Relaxed structures from a DFT study of the Σ53 (720)[001] symmetric tilt grain boundary in fcc Al

They can include metastable forms and reference structures, such as a clean host or a free molecule. Learned potentials proposed many of the starting structures, and made any amorphous part.

One form of the boundary (Al100), relaxed in r2SCAN:
100
Lattice="3.9947 0 0 1.9973 14.5408 0 0 0 28.257" pbc="T T T"
Al 3.995 5.749 0.219
Al 3.995 12.108 0.428
Al 1.997 3.805 0.769
Al 1.997 10.182 0.985
Al 3.995 1.891 1.291
Al 3.995 8.243 1.545
Al 1.997 0 1.83
Al 1.997 6.297 2.115
Al 1.997 12.649 2.368
Al 3.995 4.359 2.674
Al 3.995 10.736 2.89
Al 1.997 2.433 3.232
Al 1.997 8.791 3.44
Al 3.995 0.534 3.798
Al 3.995 6.84 3.997
Al 3.995 13.199 4.339
Al 1.997 4.902 4.592
Al 1.997 11.299 4.83
Al 3.995 2.992 5.134
Al 3.995 9.368 5.289
Al 1.997 1.065 5.773
Al 1.997 7.355 5.884
Al 1.997 13.729 6.395
Al 3.995 5.453 6.521
Al 3.995 11.91 6.801
Al 1.997 3.568 7.082
Al 1.997 9.865 7.161
Al 3.995 1.607 7.592
Al 3.995 7.886 7.617
Al 3.995 4.069 8.894
Al 1.997 6.112 8.894
Al 3.995 10.282 8.894
Al 1.997 12.296 8.894
Al 3.995 14.362 8.894
Al 3.995 1.607 10.196
Al 3.995 7.886 10.171
Al 1.997 9.865 10.627
Al 1.997 3.568 10.706
Al 3.995 11.91 10.987
Al 3.995 5.453 11.267
Al 1.997 13.729 11.393
Al 1.997 7.355 11.904
Al 1.997 1.065 12.015
Al 3.995 9.368 12.499
Al 3.995 2.992 12.654
Al 1.997 11.299 12.958
Al 1.997 4.902 13.196
Al 3.995 13.199 13.449
Al 3.995 6.84 13.791
Al 3.995 0.534 13.99
Al 1.997 8.791 14.347
Al 1.997 2.433 14.556
Al 3.995 10.736 14.898
Al 3.995 4.359 15.114
Al 1.997 12.649 15.42
Al 1.997 6.297 15.673
Al 1.997 0 15.958
Al 3.995 8.243 16.243
Al 3.995 1.891 16.497
Al 1.997 10.182 16.803
Al 1.997 3.805 17.019
Al 3.995 12.108 17.36
Al 3.995 5.749 17.569
Al 1.997 14.007 17.927
Al 1.997 7.701 18.125
Al 1.997 1.342 18.467
Al 3.995 9.639 18.721
Al 3.995 3.241 18.958
Al 1.997 11.549 19.262
Al 1.997 5.172 19.417
Al 3.995 13.476 19.902
Al 3.995 7.186 20.012
Al 3.995 0.812 20.523
Al 1.997 9.087 20.65
Al 1.997 2.631 20.929
Al 3.995 10.973 21.211
Al 3.995 4.676 21.289
Al 1.997 6.655 21.745
Al 1.997 12.934 21.72
Al 1.997 0.179 23.022
Al 3.995 2.245 23.022
Al 1.997 4.259 23.022
Al 3.995 8.429 23.022
Al 1.997 10.472 23.022
Al 1.997 6.655 24.3
Al 1.997 12.934 24.325
Al 3.995 4.676 24.756
Al 3.995 10.973 24.834
Al 1.997 2.631 25.116
Al 1.997 9.087 25.395
Al 3.995 0.812 25.522
Al 3.995 7.186 26.033
Al 3.995 13.476 26.143
Al 1.997 5.172 26.628
Al 1.997 11.549 26.783
Al 3.995 3.241 27.087
Al 3.995 9.639 27.324
Al 1.997 1.342 27.578
Al 1.997 7.701 27.92
Al 1.997 14.007 28.118

One form of the boundary (Al102), relaxed in r2SCAN:
102
Lattice="3.9947 0 0 1.9973 14.5408 0 0 0 28.8674" pbc="T T T"
Al 1.997 5.077 0.237
Al 1.997 11.386 0.429
Al 3.995 3.155 0.805
Al 3.995 9.464 0.996
Al 1.997 1.242 1.326
Al 1.997 7.533 1.568
Al 1.997 13.866 1.825
Al 3.995 5.609 2.159
Al 3.995 11.934 2.349
Al 1.997 3.694 2.738
Al 1.997 9.995 2.898
Al 3.995 1.809 3.293
Al 3.995 8.068 3.502
Al 3.995 14.446 3.774
Al 1.997 6.159 4.057
Al 1.997 12.514 4.219
Al 3.995 4.228 4.71
Al 3.995 10.509 4.806
Al 1.997 2.346 5.344
Al 1.997 8.613 5.441
Al 3.995 0.522 5.744
Al 3.995 6.735 6.009
Al 3.995 13.012 6.098
Al 1.997 4.773 6.528
Al 1.997 11.035 6.553
Al 1.997 0.904 7.834
Al 3.995 2.978 7.834
Al 1.997 7.233 7.834
Al 3.995 9.273 7.834
Al 1.997 13.427 7.834
Al 1.997 4.773 9.139
Al 1.997 11.035 9.115
Al 3.995 13.012 9.569
Al 3.995 6.735 9.659
Al 3.995 0.522 9.923
Al 1.997 8.613 10.226
Al 1.997 2.346 10.324
Al 3.995 10.509 10.861
Al 3.995 4.228 10.957
Al 1.997 12.514 11.448
Al 1.997 6.159 11.61
Al 3.995 14.446 11.893
Al 3.995 8.068 12.166
Al 3.995 1.809 12.375
Al 1.997 9.995 12.77
Al 1.997 3.694 12.929
Al 3.995 11.934 13.318
Al 3.995 5.609 13.509
Al 1.997 13.866 13.843
Al 1.997 7.533 14.099
Al 1.997 1.242 14.341
Al 3.995 9.464 14.671
Al 3.995 3.155 14.863
Al 1.997 11.386 15.238
Al 1.997 5.077 15.43
Al 3.995 13.299 15.76
Al 3.995 7.007 16.002
Al 3.995 0.675 16.259
Al 1.997 8.931 16.592
Al 1.997 2.606 16.783
Al 3.995 10.847 17.172
Al 3.995 4.546 17.331
Al 1.997 12.732 17.726
Al 1.997 6.472 17.935
Al 1.997 0.095 18.208
Al 3.995 8.381 18.491
Al 3.995 2.027 18.653
Al 1.997 10.313 19.144
Al 1.997 4.031 19.24
Al 3.995 12.195 19.777
Al 3.995 5.928 19.875
Al 1.997 14.019 20.178
Al 1.997 7.806 20.442
Al 1.997 1.529 20.532
Al 3.995 3.506 20.986
Al 3.995 9.768 20.962
Al 3.995 1.114 22.267
Al 1.997 5.267 22.267
Al 3.995 7.307 22.267
Al 1.997 11.563 22.267
Al 3.995 13.637 22.267
Al 3.995 3.506 23.548
Al 3.995 9.768 23.573
Al 1.997 1.529 24.003
Al 1.997 7.806 24.092
Al 1.997 14.019 24.357
Al 3.995 5.928 24.66
Al 3.995 12.195 24.757
Al 1.997 4.031 25.295
Al 1.997 10.313 25.391
Al 3.995 2.027 25.882
Al 3.995 8.381 26.044
Al 1.997 0.095 26.327
Al 1.997 6.472 26.599
Al 1.997 12.732 26.808
Al 3.995 4.546 27.203
Al 3.995 10.847 27.363
Al 1.997 2.606 27.752
Al 1.997 8.931 27.942
Al 3.995 0.675 28.276
Al 3.995 7.007 28.533
Al 3.995 13.299 28.775

One form of the boundary (Al202), relaxed in r2SCAN:
202
Lattice="7.9893 0 0 1.9973 14.5408 0 0 0 28.5279" pbc="T T T"
Al 1.997 6.383 0.185
Al 5.991 6.372 0.202
Al 2 12.697 0.47
Al 5.986 12.697 0.471
Al 3.997 4.432 0.764
Al 7.984 4.434 0.764
Al 3.994 10.794 1
Al 7.989 10.777 0.993
Al 1.996 2.511 1.349
Al 5.991 2.523 1.291
Al 1.997 8.851 1.545
Al 5.991 8.855 1.535
Al 3.955 0.597 1.878
Al 8.028 0.595 1.877
Al 3.995 6.918 2.089
Al 7.986 6.914 2.091
Al 7.987 13.218 2.415
Al 3.994 13.266 2.475
Al 1.996 5.018 2.625
Al 5.989 4.973 2.686
Al 2.006 11.339 2.939
Al 5.981 11.338 2.938
Al 3.996 3.052 3.26
Al 7.985 3.052 3.259
Al 3.99 9.423 3.412
Al 7.991 9.42 3.409
Al 5.991 1.117 3.649
Al 1.995 1.186 4.011
Al 1.998 7.408 4.013
Al 5.99 7.445 3.985
Al 1.982 13.763 4.424
Al 6.004 13.762 4.423
Al 4.04 5.542 4.636
Al 7.942 5.538 4.629
Al 7.986 11.92 4.915
Al 3.993 11.971 4.966
Al 1.997 3.85 5.052
Al 5.99 3.668 5.181
Al 2.004 9.908 5.296
Al 5.985 9.915 5.296
Al 4.509 1.464 5.835
Al 7.473 1.464 5.836
Al 3.999 7.941 5.764
Al 7.985 7.931 5.76
Al 1.997 1.904 6.744
Al 3.96 4.003 7.012
Al 8.023 4.007 7.011
Al 5.985 6.066 7.038
Al 1.955 12.297 7.031
Al 6.03 12.298 7.032
Al 1.998 6.133 7.079
Al 3.994 10.306 7.073
Al 7.989 10.28 7.057
Al 7.99 14.276 7.635
Al 3.991 14.032 7.804
Al 7.98 7.849 8.33
Al 4.002 7.852 8.329
Al 4.029 1.554 8.482
Al 7.954 1.555 8.483
Al 1.993 9.815 8.813
Al 5.996 9.822 8.816
Al 5.991 3.525 8.871
Al 1.996 3.532 8.965
Al 7.987 11.823 9.229
Al 3.991 11.745 9.317
Al 3.995 5.399 9.42
Al 7.986 5.398 9.422
Al 1.99 13.638 9.723
Al 5.996 13.635 9.723
Al 1.997 7.293 10.075
Al 5.99 7.298 10.084
Al 1.996 1.008 10.319
Al 5.991 1.011 10.319
Al 3.993 9.261 10.71
Al 7.989 9.287 10.701
Al 3.998 2.945 10.884
Al 7.984 2.946 10.885
Al 1.986 11.205 11.198
Al 6.002 11.206 11.2
Al 5.989 4.846 11.383
Al 1.996 4.86 11.419
Al 3.994 13.116 11.738
Al 7.988 13.116 11.723
Al 3.995 6.765 11.995
Al 7.987 6.768 11.984
Al 3.991 0.476 12.246
Al 7.992 0.475 12.247
Al 1.996 8.707 12.561
Al 5.994 8.708 12.561
Al 1.996 2.386 12.804
Al 5.992 2.387 12.802
Al 3.994 10.643 13.115
Al 7.989 10.647 13.137
Al 3.999 4.306 13.342
Al 7.984 4.311 13.344
Al 1.991 12.571 13.658
Al 5.997 12.572 13.659
Al 1.996 6.235 13.893
Al 5.993 6.229 13.89
Al 3.995 14.48 14.211
Al 7.99 14.483 14.203
Al 7.989 8.158 14.449
Al 3.995 8.169 14.466
Al 4 1.843 14.734
Al 7.986 1.844 14.734
Al 2.003 10.107 15.027
Al 5.989 10.108 15.028
Al 5.993 3.747 15.264
Al 1.997 3.764 15.257
Al 3.995 12.018 15.555
Al 7.991 12.03 15.612
Al 3.996 5.686 15.799
Al 7.989 5.69 15.809
Al 1.959 13.945 16.141
Al 6.032 13.944 16.142
Al 2 7.627 16.355
Al 5.991 7.623 16.353
Al 1.999 1.322 16.679
Al 5.993 1.275 16.739
Al 7.99 9.523 16.889
Al 3.998 9.568 16.95
Al 4.005 3.203 17.202
Al 7.981 3.202 17.203
Al 2.002 11.489 17.523
Al 5.991 11.489 17.524
Al 1.995 5.121 17.673
Al 5.996 5.118 17.676
Al 3.996 13.424 17.913
Al 3.996 7.096 18.249
Al 7.989 7.133 18.277
Al 7.991 13.355 18.275
Al 3.983 0.779 18.687
Al 8.005 0.778 18.688
Al 2.045 9.003 18.893
Al 5.947 8.999 18.9
Al 2 2.621 19.179
Al 5.994 2.569 19.23
Al 7.99 10.691 19.316
Al 3.996 10.872 19.445
Al 4.001 4.625 19.56
Al 7.983 4.632 19.56
Al 2.001 6.609 20.024
Al 5.988 6.599 20.028
Al 2.513 13.077 20.1
Al 5.478 13.077 20.099
Al 7.99 12.637 21.008
Al 3.956 2.243 21.296
Al 8.031 2.244 21.295
Al 5.992 4.234 21.337
Al 1.997 4.261 21.321
Al 7.989 8.408 21.343
Al 4.001 8.475 21.302
Al 1.964 10.534 21.275
Al 6.027 10.537 21.276
Al 1.997 0.265 21.899
Al 5.996 0.509 22.068
Al 2.006 6.692 22.594
Al 5.985 6.688 22.593
Al 2.032 12.985 22.746
Al 5.958 12.987 22.746
Al 3.991 4.719 23.08
Al 7.994 4.726 23.077
Al 3.996 11.015 23.135
Al 7.99 11.008 23.229
Al 1.999 2.718 23.493
Al 5.996 2.796 23.581
Al 2 9.143 23.686
Al 5.992 9.142 23.684
Al 3.991 0.905 23.987
Al 7.997 0.903 23.987
Al 3.997 7.242 24.348
Al 7.99 7.248 24.339
Al 3.996 13.529 24.583
Al 7.991 13.533 24.583
Al 1.997 5.254 24.965
Al 5.994 5.279 24.974
Al 2.003 11.594 25.149
Al 5.989 11.596 25.148
Al 3.985 3.334 25.464
Al 8.001 3.336 25.462
Al 3.997 9.694 25.647
Al 7.991 9.681 25.682
Al 1.999 1.425 25.987
Al 5.993 1.425 26.002
Al 2 7.773 26.247
Al 5.991 7.776 26.259
Al 1.995 14.065 26.511
Al 5.995 14.065 26.51
Al 3.993 5.833 26.825
Al 7.991 5.833 26.825
Al 3.995 12.154 27.066
Al 7.99 12.155 27.068
Al 1.998 3.894 27.401
Al 5.993 3.898 27.379
Al 2.003 10.229 27.608
Al 5.988 10.235 27.606
Al 3.989 1.968 27.923
Al 7.995 1.97 27.922
Al 3.994 8.312 28.154
Al 7.991 8.306 28.157
Al 1.997 0.058 28.467
Al 5.991 0.061 28.474

One form of the boundary (Al100), relaxed in r2SCAN:
100
Lattice="3.9947 0 0 1.9973 14.5408 0 0 0 28.3865" pbc="T T T"
Al 1.997 1.225 0.176
Al 1.997 7.54 0.391
Al 1.997 13.87 0.676
Al 3.995 5.597 0.973
Al 3.995 11.958 1.206
Al 1.997 3.669 1.55
Al 1.997 10.024 1.722
Al 3.995 1.77 2.144
Al 3.995 8.084 2.307
Al 3.995 14.424 2.655
Al 1.997 6.162 2.842
Al 1.997 12.558 3.119
Al 3.995 4.208 3.489
Al 3.995 10.539 3.618
Al 1.997 2.316 4.14
Al 1.997 8.634 4.222
Al 3.995 0.437 4.657
Al 3.995 6.731 4.764
Al 3.995 13.025 5.136
Al 1.997 4.765 5.261
Al 1.997 11.068 5.315
Al 1.997 0.883 6.551
Al 3.995 2.953 6.551
Al 1.997 7.225 6.551
Al 3.995 9.255 6.551
Al 1.997 4.765 7.842
Al 1.997 11.068 7.788
Al 3.995 13.025 7.966
Al 3.995 6.731 8.338
Al 3.995 0.437 8.445
Al 1.997 8.634 8.88
Al 1.997 2.316 8.963
Al 3.995 10.539 9.484
Al 3.995 4.208 9.614
Al 1.997 12.558 9.983
Al 1.997 6.162 10.26
Al 3.995 14.424 10.447
Al 3.995 8.084 10.796
Al 3.995 1.77 10.959
Al 1.997 10.024 11.381
Al 1.997 3.669 11.552
Al 3.995 11.958 11.896
Al 3.995 5.597 12.129
Al 1.997 13.87 12.427
Al 1.997 7.54 12.711
Al 1.997 1.225 12.926
Al 3.995 9.483 13.268
Al 3.995 3.131 13.474
Al 1.997 11.41 13.822
Al 1.997 5.058 14.028
Al 3.995 13.316 14.369
Al 3.995 7.001 14.584
Al 3.995 0.671 14.869
Al 1.997 8.943 15.166
Al 1.997 2.583 15.4
Al 3.995 10.872 15.743
Al 3.995 4.517 15.915
Al 1.997 12.771 16.337
Al 1.997 6.457 16.5
Al 1.997 0.117 16.848
Al 3.995 8.379 17.036
Al 3.995 1.982 17.312
Al 1.997 10.332 17.682
Al 1.997 4.002 17.812
Al 3.995 12.225 18.333
Al 3.995 5.907 18.415
Al 1.997 14.103 18.85
Al 1.997 7.809 18.958
Al 1.997 1.516 19.33
Al 3.995 3.472 19.508
Al 3.995 9.776 19.454
Al 1.997 5.285 20.744
Al 3.995 7.316 20.744
Al 1.997 11.588 20.744
Al 3.995 13.658 20.744
Al 3.995 3.472 21.981
Al 3.995 9.776 22.035
Al 1.997 1.516 22.159
Al 1.997 7.809 22.531
Al 1.997 14.103 22.638
Al 3.995 5.907 23.074
Al 3.995 12.225 23.156
Al 1.997 4.002 23.677
Al 1.997 10.332 23.807
Al 3.995 1.982 24.177
Al 3.995 8.379 24.453
Al 1.997 0.117 24.641
Al 1.997 6.457 24.989
Al 1.997 12.771 25.152
Al 3.995 4.517 25.574
Al 3.995 10.872 25.746
Al 1.997 2.583 26.089
Al 1.997 8.943 26.323
Al 3.995 0.671 26.62
Al 3.995 7.001 26.905
Al 3.995 13.316 27.12
Al 1.997 5.058 27.461
Al 1.997 11.41 27.667
Al 3.995 3.131 28.015
Al 3.995 9.483 28.221

One form of the boundary (Al200), relaxed in r2SCAN:
200
Lattice="7.9893 0 0 1.9973 14.5408 0 0 0 28.251" pbc="T T T"
Al 5.001 12.338 0.183
Al 8.98 12.336 0.181
Al 2.996 4.145 0.419
Al 6.991 4.136 0.438
Al 2.995 10.422 0.725
Al 6.991 10.421 0.731
Al 1.004 2.22 0.989
Al 4.989 2.215 0.982
Al 4.999 8.517 1.268
Al 8.983 8.518 1.268
Al 2.999 0.285 1.541
Al 6.988 0.281 1.53
Al 2.995 6.616 1.775
Al 6.992 6.599 1.801
Al 2.993 12.883 2.092
Al 6.993 12.886 2.097
Al 0.995 4.686 2.349
Al 4.996 4.684 2.349
Al 4.993 10.955 2.658
Al 8.988 10.961 2.663
Al 6.989 2.748 2.885
Al 2.997 2.77 2.901
Al 2.996 9.068 3.216
Al 6.99 9.055 3.251
Al 0.988 0.833 3.454
Al 5.005 0.833 3.455
Al 0.988 7.167 3.73
Al 5.004 7.168 3.73
Al 4.99 13.438 3.956
Al 8.991 13.465 3.972
Al 2.996 5.29 4.191
Al 6.991 5.23 4.273
Al 2.998 11.482 4.592
Al 6.988 11.488 4.585
Al 0.933 3.279 4.822
Al 5.058 3.278 4.822
Al 4.998 9.593 5.242
Al 8.983 9.589 5.235
Al 2.994 1.36 5.339
Al 6.992 1.443 5.449
Al 2.997 7.744 5.666
Al 6.992 7.731 5.772
Al 2.994 14.005 5.877
Al 6.994 14.011 5.874
Al 0.944 5.763 6.12
Al 5.048 5.761 6.119
Al 2.995 3.793 6.402
Al 5 12.043 6.357
Al 8.979 12.027 6.352
Al 6.992 3.895 6.919
Al 3 10.248 7.569
Al 6.989 10.194 7.635
Al 8.988 14.443 7.648
Al 0.997 1.976 7.678
Al 4.997 1.978 7.677
Al 4.973 8.126 7.668
Al 9.011 8.13 7.668
Al 4.994 14.486 7.651
Al 2.996 6.112 7.838
Al 5.473 5.441 8.822
Al 8.509 5.444 8.822
Al 2.997 3.663 8.891
Al 4.994 12.024 8.93
Al 8.987 12.009 8.928
Al 2.993 13.972 9.421
Al 6.994 13.981 9.419
Al 6.991 7.673 9.512
Al 2.997 7.913 9.67
Al 6.992 1.423 9.849
Al 2.994 1.291 9.993
Al 5.055 9.599 10.064
Al 8.925 9.594 10.068
Al 0.917 3.252 10.469
Al 5.076 3.25 10.468
Al 2.995 11.449 10.693
Al 6.991 11.498 10.721
Al 2.996 5.337 10.922
Al 6.991 5.183 11.051
Al 8.992 13.454 11.319
Al 4.987 13.404 11.353
Al 0.982 7.119 11.476
Al 5.01 7.121 11.476
Al 0.985 0.809 11.854
Al 5.007 0.807 11.852
Al 6.99 9.025 12.037
Al 2.995 9.061 12.107
Al 6.99 2.726 12.419
Al 2.997 2.768 12.359
Al 4.995 10.934 12.641
Al 8.985 10.949 12.633
Al 1.024 4.667 12.908
Al 4.968 4.667 12.908
Al 2.99 12.865 13.201
Al 6.995 12.873 13.207
Al 2.995 6.586 13.465
Al 6.992 6.565 13.453
Al 2.996 0.277 13.756
Al 6.99 0.261 13.773
Al 5 8.477 13.985
Al 8.982 8.482 13.983
Al 1.007 2.205 14.306
Al 4.985 2.203 14.309
Al 6.99 10.395 14.545
Al 2.996 10.404 14.564
Al 2.996 4.119 14.856
Al 6.991 4.119 14.851
Al 4.997 12.326 15.108
Al 8.983 12.321 15.115
Al 1.003 6.022 15.394
Al 4.987 6.023 15.394
Al 2.998 14.26 15.655
Al 6.988 14.256 15.667
Al 2.995 7.941 15.927
Al 6.991 7.924 15.901
Al 2.994 1.654 16.222
Al 6.993 1.658 16.218
Al 4.99 9.857 16.474
Al 8.991 9.855 16.475
Al 0.999 3.58 16.789
Al 4.993 3.586 16.783
Al 2.998 11.793 17.01
Al 6.99 11.771 17.027
Al 6.991 5.473 17.342
Al 2.996 5.486 17.376
Al 4.982 13.708 17.58
Al 8.998 13.708 17.58
Al 4.983 7.373 17.855
Al 8.998 7.374 17.856
Al 0.996 1.076 18.097
Al 4.997 1.102 18.081
Al 6.991 9.251 18.316
Al 2.996 9.311 18.398
Al 2.998 3.052 18.71
Al 6.989 3.058 18.718
Al 4.929 11.263 18.947
Al 9.053 11.262 18.947
Al 4.988 4.948 19.367
Al 1.003 4.952 19.36
Al 6.992 13.181 19.465
Al 2.995 13.097 19.575
Al 6.99 6.796 19.791
Al 2.995 6.81 19.897
Al 2.993 0.53 19.999
Al 6.993 0.536 20.003
Al 4.938 8.78 20.244
Al 9.043 8.778 20.245
Al 1.007 2.514 20.478
Al 4.986 2.498 20.482
Al 6.991 10.748 20.527
Al 2.995 10.646 21.045
Al 6.987 4.293 21.695
Al 0.998 0.098 21.773
Al 4.993 0.055 21.776
Al 2.997 4.347 21.761
Al 0.976 6.411 21.793
Al 5.014 6.415 21.794
Al 4.989 12.563 21.803
Al 8.99 12.565 21.803
Al 6.99 8.428 21.964
Al 1.477 9.096 22.948
Al 4.513 9.099 22.947
Al 6.99 10.878 23.016
Al 1 2.532 23.054
Al 4.993 2.516 23.055
Al 2.993 0.56 23.544
Al 6.994 0.569 23.547
Al 2.996 6.867 23.637
Al 6.99 6.627 23.795
Al 2.994 13.118 23.975
Al 6.993 13.25 24.118
Al 1.061 4.947 24.194
Al 4.932 4.942 24.19
Al 4.91 11.29 24.594
Al 9.07 11.288 24.595
Al 2.995 3.042 24.846
Al 6.991 3.092 24.819
Al 6.991 9.204 25.048
Al 2.995 9.358 25.177
Al 0.995 1.087 25.444
Al 4.999 1.137 25.478
Al 4.977 7.419 25.601
Al 9.005 7.422 25.602
Al 4.98 13.734 25.978
Al 9.002 13.731 25.98
Al 2.997 5.515 26.163
Al 6.992 5.479 26.233
Al 2.996 11.815 26.544
Al 6.99 11.772 26.484
Al 1.001 3.592 26.758
Al 4.992 3.606 26.766
Al 5.019 9.874 27.034
Al 8.963 9.874 27.034
Al 2.991 1.667 27.332
Al 6.997 1.676 27.326
Al 2.995 7.976 27.579
Al 6.992 7.955 27.59
Al 2.997 14.28 27.898
Al 6.99 14.264 27.882
Al 1.005 6.059 28.108
Al 4.987 6.064 28.111

The cleaved cell (Al102), relaxed in r2SCAN with forces of up to 0.13 eV/Å left:
102
Lattice="3.9947 0 0 1.9973 14.5408 0 0 0 41.8674" pbc="T T F"
Al 1.998 13.569 6.976
Al 1.998 7.264 7.25
Al 1.998 0.879 7.383
Al 3.996 9.116 7.666
Al 3.996 2.817 7.91
Al 1.998 11.071 8.143
Al 1.998 4.757 8.383
Al 3.996 12.966 8.807
Al 3.996 6.657 9.064
Al 3.996 0.371 9.366
Al 1.998 8.605 9.638
Al 1.998 2.278 9.854
Al 3.996 10.503 10.128
Al 3.996 4.183 10.371
Al 1.998 12.389 10.706
Al 1.998 6.081 10.95
Al 3.996 14.316 11.264
Al 3.996 8.007 11.537
Al 3.996 1.701 11.804
Al 1.998 9.927 12.085
Al 1.998 3.611 12.323
Al 3.996 11.836 12.636
Al 3.996 5.535 12.871
Al 1.998 13.757 13.169
Al 1.998 7.47 13.449
Al 1.998 1.158 13.713
Al 3.996 9.404 14.009
Al 3.996 3.091 14.252
Al 1.998 11.313 14.572
Al 1.998 5.022 14.793
Al 3.996 13.229 15.104
Al 3.996 6.948 15.355
Al 3.996 0.602 15.617
Al 1.998 8.868 15.923
Al 1.998 2.537 16.147
Al 3.996 10.78 16.511
Al 3.996 4.485 16.7
Al 1.998 12.672 17.049
Al 1.998 6.412 17.281
Al 1.998 0.029 17.557
Al 3.996 8.314 17.825
Al 3.996 1.951 18.005
Al 1.998 10.233 18.459
Al 1.998 3.967 18.58
Al 3.996 12.138 19.076
Al 3.996 5.871 19.214
Al 1.998 13.967 19.519
Al 1.998 7.745 19.782
Al 1.998 1.456 19.884
Al 3.996 3.43 20.314
Al 3.996 9.684 20.275
Al 1.998 11.525 21.189
Al 1.998 5.251 21.436
Al 3.996 1.079 21.613
Al 3.996 7.299 21.619
Al 3.996 13.581 21.629
Al 3.996 3.557 22.878
Al 3.996 9.88 22.888
Al 1.998 1.574 23.345
Al 1.998 7.874 23.43
Al 1.998 14.072 23.745
Al 3.996 5.976 24.013
Al 3.996 12.255 24.189
Al 1.998 4.084 24.634
Al 1.998 10.359 24.763
Al 3.996 2.09 25.229
Al 3.996 8.447 25.383
Al 1.998 0.17 25.712
Al 1.998 6.534 25.937
Al 1.998 12.794 26.187
Al 3.996 4.612 26.537
Al 3.996 10.912 26.729
Al 1.998 2.679 27.091
Al 1.998 9 27.29
Al 3.996 0.746 27.621
Al 3.996 7.087 27.851
Al 3.996 13.364 28.138
Al 1.998 5.147 28.43
Al 1.998 11.442 28.686
Al 3.996 3.215 28.999
Al 3.996 9.527 29.23
Al 1.998 1.287 29.559
Al 1.998 7.613 29.786
Al 1.998 13.915 30.059
Al 3.996 5.694 30.332
Al 3.996 11.995 30.598
Al 1.998 3.765 30.917
Al 1.998 10.073 31.157
Al 3.996 1.867 31.5
Al 3.996 8.189 31.741
Al 3.996 14.502 32.009
Al 1.998 6.298 32.229
Al 1.998 12.596 32.5
Al 3.996 4.36 32.803
Al 3.996 10.659 33.062
Al 1.998 2.449 33.495
Al 1.998 8.758 33.75
Al 3.996 0.501 33.973
Al 3.996 6.816 34.224
Al 3.996 13.117 34.483
Al 1.998 4.972 34.619
Al 1.998 11.257 34.891

The cleaved cell (Al102), relaxed in r2SCAN under constraints:
102
Lattice="3.9947 0 0 1.9973 14.5408 0 0 0 41.8674" pbc="T T F"
Al 1.997 13.635 6.973
Al 1.997 7.336 7.252
Al 1.997 0.946 7.375
Al 3.995 9.187 7.671
Al 3.995 2.883 7.901
Al 1.997 11.14 8.15
Al 1.997 4.828 8.382
Al 3.995 13.036 8.809
Al 3.995 6.729 9.067
Al 3.995 0.438 9.36
Al 1.997 8.675 9.645
Al 1.997 2.346 9.847
Al 3.995 10.572 10.14
Al 3.995 4.249 10.369
Al 1.997 12.458 10.715
Al 1.997 6.15 10.952
Al 3.995 14.383 11.264
Al 3.995 8.078 11.546
Al 3.995 1.767 11.8
Al 1.997 9.996 12.101
Al 1.997 3.675 12.313
Al 3.995 11.906 12.649
Al 3.995 5.603 12.866
Al 1.997 13.824 13.174
Al 1.997 7.539 13.456
Al 1.997 1.228 13.705
Al 3.995 9.476 14.029
Al 3.995 3.156 14.245
Al 1.997 11.386 14.594
Al 1.997 5.077 14.785
Al 3.995 13.299 15.116
Al 3.995 7.007 15.357
Al 3.995 0.675 15.614
Al 1.997 8.931 15.948
Al 1.997 2.606 16.138
Al 3.995 10.847 16.528
Al 3.995 4.546 16.687
Al 1.997 12.732 17.082
Al 1.997 6.472 17.291
Al 1.997 0.095 17.563
Al 3.995 8.381 17.847
Al 3.995 2.027 18.008
Al 1.997 10.313 18.499
Al 1.997 4.031 18.596
Al 3.995 12.195 19.133
Al 3.995 5.928 19.23
Al 1.997 14.019 19.534
Al 1.997 7.806 19.798
Al 1.997 1.529 19.887
Al 3.995 3.506 20.342
Al 3.995 9.768 20.317
Al 3.995 1.114 21.623
Al 1.997 5.267 21.623
Al 3.995 7.307 21.623
Al 1.997 11.563 21.623
Al 3.995 13.637 21.623
Al 3.995 3.506 22.904
Al 3.995 9.768 22.929
Al 1.997 1.529 23.358
Al 1.997 7.806 23.448
Al 1.997 14.019 23.712
Al 3.995 5.928 24.015
Al 3.995 12.195 24.113
Al 1.997 4.031 24.65
Al 1.997 10.313 24.746
Al 3.995 2.027 25.237
Al 3.995 8.381 25.399
Al 1.997 0.095 25.682
Al 1.997 6.472 25.955
Al 1.997 12.732 26.164
Al 3.995 4.546 26.559
Al 3.995 10.847 26.718
Al 1.997 2.606 27.107
Al 1.997 8.931 27.298
Al 3.995 0.675 27.632
Al 3.995 7.007 27.889
Al 3.995 13.299 28.13
Al 1.997 5.077 28.46
Al 1.997 11.386 28.652
Al 3.995 3.141 29.02
Al 3.995 9.466 29.228
Al 1.997 1.215 29.565
Al 1.997 7.551 29.799
Al 1.997 13.844 30.058
Al 3.995 5.625 30.352
Al 3.995 11.93 30.588
Al 1.997 3.696 30.934
Al 1.997 10.016 31.151
Al 3.995 1.797 31.511
Al 3.995 8.13 31.749
Al 3.995 14.433 32.011
Al 1.997 6.235 32.243
Al 1.997 12.528 32.499
Al 3.995 4.288 32.821
Al 3.995 10.595 33.061
Al 1.997 2.379 33.504
Al 1.997 8.696 33.751
Al 3.995 0.431 33.977
Al 3.995 6.753 34.233
Al 3.995 13.048 34.485
Al 1.997 4.906 34.629
Al 1.997 11.192 34.895
